Relaxed surfaces of Ac4TePt3 (Amm2)

Miller indices refer to the conventional cell with roughly a = 9.9 Å, b = 4.2 Å, c = 11.9 Å. A slab's termination, or an adsorbate's site, needn't be the most stable one. Unless it was free, the lattice is the bulk crystal's, which may come from another functional.

A (001) slab (12 Ac, 9 Pt and 3 Te atoms), relaxed in r2SCAN with the first 8 atoms held:
24
Lattice="4.2201 0 0 0 9.5436 0 0 0 31.5354" pbc="T T F"
Pt 2.11 2.427 13.934
Pt 2.11 7.116 13.934
Ac 0 0 14.275
Ac 0 4.772 14.272
Ac 2.11 2.652 17.042
Ac 2.11 6.892 17.042
Te 0 0 17.595
Pt 0 4.772 17.601
Ac 2.11 0 8.117
Pt 0 2.343 8.164
Pt 0 7.201 8.164
Ac 2.11 4.772 8.269
Ac 0 2.644 11.05
Ac 0 6.9 11.05
Te 2.11 0 11.507
Pt 2.11 4.772 11.514
Pt 0 2.369 20.022
Pt 0 7.175 20.022
Ac 2.11 4.772 20.261
Ac 2.11 0 20.393
Ac 0 2.598 23.05
Ac 0 6.946 23.05
Pt 2.11 4.772 23.21
Te 2.11 0 23.82

A (001) slab (12 Ac, 9 Pt and 3 Te atoms), relaxed in r2SCAN with the first 8 atoms held:
24
Lattice="4.2201 0 0 0 9.5436 0 0 0 31.1355" pbc="T T F"
Ac 2.11 2.652 13.934
Ac 2.11 6.892 13.934
Te 0 0 14.487
Pt 0 4.772 14.493
Pt 0 2.427 16.86
Pt 0 7.116 16.86
Ac 2.11 0 17.202
Ac 2.11 4.772 17.198
Te 2.11 0 7.831
Ac 0 2.676 8.138
Ac 0 6.868 8.138
Pt 2.11 4.772 8.851
Pt 2.11 2.433 10.788
Pt 2.11 7.111 10.788
Ac 0 0 11.03
Ac 0 4.772 11.292
Ac 0 2.636 19.991
Ac 0 6.908 19.991
Te 2.11 0 20.541
Pt 2.11 4.772 20.524
Pt 2.11 2.442 22.568
Pt 2.11 7.102 22.568
Ac 0 0 23.242
Ac 0 4.772 23.186

A (100) slab (8 Ac, 6 Pt and 2 Te atoms), relaxed in r2SCAN with the first 8 atoms held:
16
Lattice="4.2201 0 0 2.1101 6.034 0 0 0 32.4598" pbc="T T F"
Ac 4.22 1.577 12.672
Pt 4.22 4.906 12.672
Ac 2.11 4.347 14.792
Pt 2.11 1.239 15.016
Ac 4.22 1.58 17.444
Te 4.22 4.9 17.444
Pt 2.11 1.239 19.871
Ac 2.11 4.347 20.095
Te 4.22 4.746 7.653
Ac 4.22 1.425 8.231
Pt 2.11 1.157 10.364
Ac 2.11 4.357 10.477
Ac 4.22 1.597 22.17
Pt 4.22 4.763 22.275
Pt 2.11 0.876 24.19
Ac 2.11 4.465 24.418

A (104) slab (16 Ac, 12 Pt and 4 Te atoms), relaxed in r2SCAN with the first 12 atoms held:
32
Lattice="4.2201 0 0 2.1101 20.0183 0 0 0 27.0183" pbc="T T F"
Ac 4.22 17.763 11.924
Pt 2.11 7.848 12.221
Ac 4.22 5.658 12.327
Pt 2.11 15.425 12.308
Ac 4.22 13.214 13.365
Te 2.11 3.296 13.653
Pt 2.11 10.796 13.771
Ac 4.22 0.601 13.925
Ac 4.22 8.663 14.8
Pt 4.22 18.766 15.098
Pt 2.11 6.326 15.184
Ac 2.11 16.576 15.203
Te 4.221 1.422 7.753
Pt 4.22 8.527 8.34
Ac 4.22 18.871 8.287
Ac 2.11 6.672 9.067
Ac 4.219 14.849 9.608
Pt 2.109 17.047 9.621
Pt 4.22 4.437 9.658
Ac 2.11 2.266 10.296
Te 2.11 12.347 10.495
Pt 2.11 19.838 10.77
Ac 4.22 9.698 10.972
Pt 2.11 1.691 16.305
Ac 4.22 4.072 16.313
Ac 2.11 11.477 16.763
Te 4.219 14.202 16.886
Pt 4.22 9.469 17.617
Pt 4.22 17.632 17.718
Ac 2.11 19.933 17.672
Ac 2.11 7.405 17.966
Ac 2.11 16.094 19.071
